Relaxed structures from a DFT study of CO adsorbed on Ir(111)

They can include metastable forms and reference structures, such as a clean host or a free molecule. Learned potentials proposed many of the starting structures, and made any amorphous part.

A slab (CIr96O), relaxed in rev-vdW-DF2 with the first 64 atoms held:
98
Lattice="10.9144 0 0 -5.4572 9.4522 0 0 0 27.5" pbc="T T F"
Ir 1.364 0.788 6
Ir 4.093 0.788 6
Ir 6.822 0.788 6
Ir 9.55 0.788 6
Ir 0 3.151 6
Ir 2.729 3.151 6
Ir 5.457 3.151 6
Ir 8.186 3.151 6
Ir -1.364 5.514 6
Ir 1.364 5.514 6
Ir 4.093 5.514 6
Ir 6.822 5.514 6
Ir -2.729 7.877 6
Ir 0 7.877 6
Ir 2.729 7.877 6
Ir 5.457 7.877 6
Ir 0 0 8.228
Ir 2.729 0 8.228
Ir 5.457 0 8.228
Ir 8.186 0 8.228
Ir -1.364 2.363 8.228
Ir 1.364 2.363 8.228
Ir 4.093 2.363 8.228
Ir 6.822 2.363 8.228
Ir -2.729 4.726 8.228
Ir 0 4.726 8.228
Ir 2.729 4.726 8.228
Ir 5.457 4.726 8.228
Ir -4.093 7.089 8.228
Ir -1.364 7.089 8.228
Ir 1.364 7.089 8.228
Ir 4.093 7.089 8.228
Ir 0 1.575 10.456
Ir 2.729 1.575 10.456
Ir 5.457 1.575 10.456
Ir 8.186 1.575 10.456
Ir -1.364 3.938 10.456
Ir 1.364 3.938 10.456
Ir 4.093 3.938 10.456
Ir 6.822 3.938 10.456
Ir -2.729 6.301 10.456
Ir 0 6.301 10.456
Ir 2.729 6.301 10.456
Ir 5.457 6.301 10.456
Ir -4.093 8.665 10.456
Ir -1.364 8.665 10.456
Ir 1.364 8.665 10.456
Ir 4.093 8.665 10.456
Ir 1.364 0.788 12.684
Ir 4.093 0.788 12.684
Ir 6.822 0.788 12.684
Ir 9.55 0.788 12.684
Ir 0 3.151 12.684
Ir 2.729 3.151 12.684
Ir 5.457 3.151 12.684
Ir 8.186 3.151 12.684
Ir -1.364 5.514 12.684
Ir 1.364 5.514 12.684
Ir 4.093 5.514 12.684
Ir 6.822 5.514 12.684
Ir -2.729 7.877 12.684
Ir 0 7.877 12.684
Ir 2.729 7.877 12.684
Ir 5.457 7.877 12.684
Ir 0.013 0.001 14.899
Ir 2.734 0.015 14.918
Ir 5.454 0.002 14.898
Ir -1.355 2.36 14.903
Ir 1.381 2.354 14.915
Ir 4.083 2.351 14.918
Ir 6.819 2.359 14.903
Ir -2.725 4.724 14.897
Ir 0.007 4.719 14.903
Ir 2.734 4.715 14.899
Ir 5.457 4.717 14.901
Ir -4.085 7.094 14.901
Ir -1.362 7.094 14.903
Ir 1.369 7.087 14.898
Ir 4.097 7.087 14.898
Ir 2.733 9.449 14.898
Ir -0.014 1.566 17.079
Ir 5.497 1.566 17.079
Ir 8.199 1.567 17.08
Ir -1.358 3.935 17.082
Ir 6.837 3.932 17.08
Ir 1.366 3.955 17.079
Ir 4.113 3.954 17.077
Ir -2.716 6.291 17.08
Ir 0.014 6.294 17.08
Ir 2.742 6.298 17.08
Ir 5.47 6.294 17.083
Ir -4.096 8.64 17.077
Ir -1.336 8.634 17.079
Ir 1.378 8.657 17.083
Ir 4.103 8.655 17.08
Ir 2.741 1.568 17.308
C 2.742 1.559 19.153
O 2.743 1.552 20.309

A slab (CIr96O), relaxed in rev-vdW-DF2 with the first 64 atoms held:
98
Lattice="10.9144 0 0 -5.4572 9.4522 0 0 0 27.5" pbc="T T F"
Ir 1.364 0.788 6
Ir 4.093 0.788 6
Ir 6.822 0.788 6
Ir 9.55 0.788 6
Ir 0 3.151 6
Ir 2.729 3.151 6
Ir 5.457 3.151 6
Ir 8.186 3.151 6
Ir -1.364 5.514 6
Ir 1.364 5.514 6
Ir 4.093 5.514 6
Ir 6.822 5.514 6
Ir -2.729 7.877 6
Ir 0 7.877 6
Ir 2.729 7.877 6
Ir 5.457 7.877 6
Ir 0 0 8.228
Ir 2.729 0 8.228
Ir 5.457 0 8.228
Ir 8.186 0 8.228
Ir -1.364 2.363 8.228
Ir 1.364 2.363 8.228
Ir 4.093 2.363 8.228
Ir 6.822 2.363 8.228
Ir -2.729 4.726 8.228
Ir 0 4.726 8.228
Ir 2.729 4.726 8.228
Ir 5.457 4.726 8.228
Ir -4.093 7.089 8.228
Ir -1.364 7.089 8.228
Ir 1.364 7.089 8.228
Ir 4.093 7.089 8.228
Ir 0 1.575 10.456
Ir 2.729 1.575 10.456
Ir 5.457 1.575 10.456
Ir 8.186 1.575 10.456
Ir -1.364 3.938 10.456
Ir 1.364 3.938 10.456
Ir 4.093 3.938 10.456
Ir 6.822 3.938 10.456
Ir -2.729 6.301 10.456
Ir 0 6.301 10.456
Ir 2.729 6.301 10.456
Ir 5.457 6.301 10.456
Ir -4.093 8.665 10.456
Ir -1.364 8.665 10.456
Ir 1.364 8.665 10.456
Ir 4.093 8.665 10.456
Ir 1.364 0.788 12.684
Ir 4.093 0.788 12.684
Ir 6.822 0.788 12.684
Ir 9.55 0.788 12.684
Ir 0 3.151 12.684
Ir 2.729 3.151 12.684
Ir 5.457 3.151 12.684
Ir 8.186 3.151 12.684
Ir -1.364 5.514 12.684
Ir 1.364 5.514 12.684
Ir 4.093 5.514 12.684
Ir 6.822 5.514 12.684
Ir -2.729 7.877 12.684
Ir 0 7.877 12.684
Ir 2.729 7.877 12.684
Ir 5.457 7.877 12.684
Ir 2.732 -0.001 14.898
Ir 5.462 -0.001 14.903
Ir -1.357 2.362 14.898
Ir 1.38 2.367 14.906
Ir 4.092 2.368 14.899
Ir 6.826 2.361 14.898
Ir -2.726 4.722 14.903
Ir 0.011 4.727 14.9
Ir 2.731 4.725 14.9
Ir 5.453 4.724 14.899
Ir -4.09 7.087 14.897
Ir -1.362 7.088 14.899
Ir 1.369 7.079 14.9
Ir 4.097 7.074 14.906
Ir 2.733 9.447 14.898
Ir -5.455 9.451 14.9
Ir 2.745 1.532 17.078
Ir 0.01 1.568 17.083
Ir 5.474 1.567 17.084
Ir 8.201 1.567 17.08
Ir -1.35 3.925 17.081
Ir 1.339 3.915 17.149
Ir 6.837 3.928 17.084
Ir -2.717 6.295 17.082
Ir -0.024 6.315 17.077
Ir 2.737 6.335 17.148
Ir 5.503 6.309 17.078
Ir -4.082 8.658 17.082
Ir -1.353 8.658 17.082
Ir 1.383 8.659 17.081
Ir 4.104 8.659 17.083
Ir 4.15 3.905 17.153
C 2.751 4.712 18.515
O 2.749 4.715 19.71

A slab (CIr96O), relaxed in rev-vdW-DF2 with the first 64 atoms held:
98
Lattice="10.9144 0 0 -5.4572 9.4522 0 0 0 27.5" pbc="T T F"
Ir 1.364 0.788 6
Ir 4.093 0.788 6
Ir 6.822 0.788 6
Ir 9.55 0.788 6
Ir 0 3.151 6
Ir 2.729 3.151 6
Ir 5.457 3.151 6
Ir 8.186 3.151 6
Ir -1.364 5.514 6
Ir 1.364 5.514 6
Ir 4.093 5.514 6
Ir 6.822 5.514 6
Ir -2.729 7.877 6
Ir 0 7.877 6
Ir 2.729 7.877 6
Ir 5.457 7.877 6
Ir 0 0 8.228
Ir 2.729 0 8.228
Ir 5.457 0 8.228
Ir 8.186 0 8.228
Ir -1.364 2.363 8.228
Ir 1.364 2.363 8.228
Ir 4.093 2.363 8.228
Ir 6.822 2.363 8.228
Ir -2.729 4.726 8.228
Ir 0 4.726 8.228
Ir 2.729 4.726 8.228
Ir 5.457 4.726 8.228
Ir -4.093 7.089 8.228
Ir -1.364 7.089 8.228
Ir 1.364 7.089 8.228
Ir 4.093 7.089 8.228
Ir 0 1.575 10.456
Ir 2.729 1.575 10.456
Ir 5.457 1.575 10.456
Ir 8.186 1.575 10.456
Ir -1.364 3.938 10.456
Ir 1.364 3.938 10.456
Ir 4.093 3.938 10.456
Ir 6.822 3.938 10.456
Ir -2.729 6.301 10.456
Ir 0 6.301 10.456
Ir 2.729 6.301 10.456
Ir 5.457 6.301 10.456
Ir -4.093 8.665 10.456
Ir -1.364 8.665 10.456
Ir 1.364 8.665 10.456
Ir 4.093 8.665 10.456
Ir 1.364 0.788 12.684
Ir 4.093 0.788 12.684
Ir 6.822 0.788 12.684
Ir 9.55 0.788 12.684
Ir 0 3.151 12.684
Ir 2.729 3.151 12.684
Ir 5.457 3.151 12.684
Ir 8.186 3.151 12.684
Ir -1.364 5.514 12.684
Ir 1.364 5.514 12.684
Ir 4.093 5.514 12.684
Ir 6.822 5.514 12.684
Ir -2.729 7.877 12.684
Ir 0 7.877 12.684
Ir 2.729 7.877 12.684
Ir 5.457 7.877 12.684
Ir 2.74 0.003 14.904
Ir 5.46 0.004 14.893
Ir 8.187 -0.001 14.898
Ir -1.364 2.361 14.903
Ir 1.373 2.363 14.902
Ir 4.099 2.363 14.909
Ir 6.813 2.357 14.905
Ir 0.007 4.728 14.9
Ir 2.731 4.721 14.895
Ir 5.456 4.71 14.908
Ir 8.185 4.722 14.901
Ir -4.091 7.084 14.901
Ir -1.355 7.092 14.899
Ir 1.371 7.09 14.907
Ir 4.098 7.081 14.899
Ir -5.454 9.449 14.895
Ir 2.693 1.546 17.088
Ir 0.007 1.565 17.079
Ir 8.21 1.564 17.087
Ir -1.342 3.935 17.081
Ir 1.364 3.939 17.078
Ir 6.879 3.955 17.076
Ir -2.708 6.301 17.081
Ir 0.014 6.299 17.083
Ir 2.751 6.29 17.081
Ir 5.471 6.306 17.084
Ir -1.352 8.648 17.077
Ir -4.083 8.651 17.082
Ir 1.375 8.667 17.082
Ir 4.104 8.656 17.079
Ir 5.492 1.553 17.188
Ir 4.102 3.954 17.186
C 4.659 2.67 18.68
O 4.582 2.632 19.858

A slab (CIr96O), relaxed in rev-vdW-DF2 with the first 64 atoms held:
98
Lattice="10.9144 0 0 -5.4572 9.4522 0 0 0 27.5" pbc="T T F"
Ir 1.364 0.788 6
Ir 4.093 0.788 6
Ir 6.822 0.788 6
Ir 9.55 0.788 6
Ir 0 3.151 6
Ir 2.729 3.151 6
Ir 5.457 3.151 6
Ir 8.186 3.151 6
Ir -1.364 5.514 6
Ir 1.364 5.514 6
Ir 4.093 5.514 6
Ir 6.822 5.514 6
Ir -2.729 7.877 6
Ir 0 7.877 6
Ir 2.729 7.877 6
Ir 5.457 7.877 6
Ir 0 0 8.228
Ir 2.729 0 8.228
Ir 5.457 0 8.228
Ir 8.186 0 8.228
Ir -1.364 2.363 8.228
Ir 1.364 2.363 8.228
Ir 4.093 2.363 8.228
Ir 6.822 2.363 8.228
Ir -2.729 4.726 8.228
Ir 0 4.726 8.228
Ir 2.729 4.726 8.228
Ir 5.457 4.726 8.228
Ir -4.093 7.089 8.228
Ir -1.364 7.089 8.228
Ir 1.364 7.089 8.228
Ir 4.093 7.089 8.228
Ir 0 1.575 10.456
Ir 2.729 1.575 10.456
Ir 5.457 1.575 10.456
Ir 8.186 1.575 10.456
Ir -1.364 3.938 10.456
Ir 1.364 3.938 10.456
Ir 4.093 3.938 10.456
Ir 6.822 3.938 10.456
Ir -2.729 6.301 10.456
Ir 0 6.301 10.456
Ir 2.729 6.301 10.456
Ir 5.457 6.301 10.456
Ir -4.093 8.665 10.456
Ir -1.364 8.665 10.456
Ir 1.364 8.665 10.456
Ir 4.093 8.665 10.456
Ir 1.364 0.788 12.684
Ir 4.093 0.788 12.684
Ir 6.822 0.788 12.684
Ir 9.55 0.788 12.684
Ir 0 3.151 12.684
Ir 2.729 3.151 12.684
Ir 5.457 3.151 12.684
Ir 8.186 3.151 12.684
Ir -1.364 5.514 12.684
Ir 1.364 5.514 12.684
Ir 4.093 5.514 12.684
Ir 6.822 5.514 12.684
Ir -2.729 7.877 12.684
Ir 0 7.877 12.684
Ir 2.729 7.877 12.684
Ir 5.457 7.877 12.684
Ir 2.744 0.004 14.906
Ir 5.456 0.005 14.899
Ir -1.362 2.359 14.903
Ir 1.375 2.365 14.9
Ir 4.096 2.361 14.901
Ir 6.817 2.361 14.899
Ir -2.727 4.723 14.897
Ir 0.003 4.725 14.899
Ir 2.733 4.716 14.9
Ir 5.461 4.711 14.906
Ir -4.091 7.088 14.9
Ir -1.361 7.089 14.897
Ir 1.369 7.089 14.903
Ir 4.098 7.084 14.898
Ir 2.732 9.45 14.898
Ir -5.45 9.451 14.897
Ir 0.014 1.563 17.081
Ir 2.703 1.552 17.148
Ir 8.201 1.565 17.083
Ir -1.353 3.932 17.082
Ir 6.867 3.947 17.077
Ir 1.341 3.952 17.078
Ir 4.101 3.972 17.148
Ir -2.718 6.295 17.081
Ir 0.011 6.295 17.082
Ir 2.747 6.296 17.081
Ir 5.468 6.297 17.082
Ir -1.349 8.621 17.078
Ir -4.083 8.657 17.082
Ir 1.38 8.656 17.083
Ir 4.108 8.656 17.08
Ir 5.513 1.543 17.154
C 4.117 2.348 18.516
O 4.113 2.352 19.711
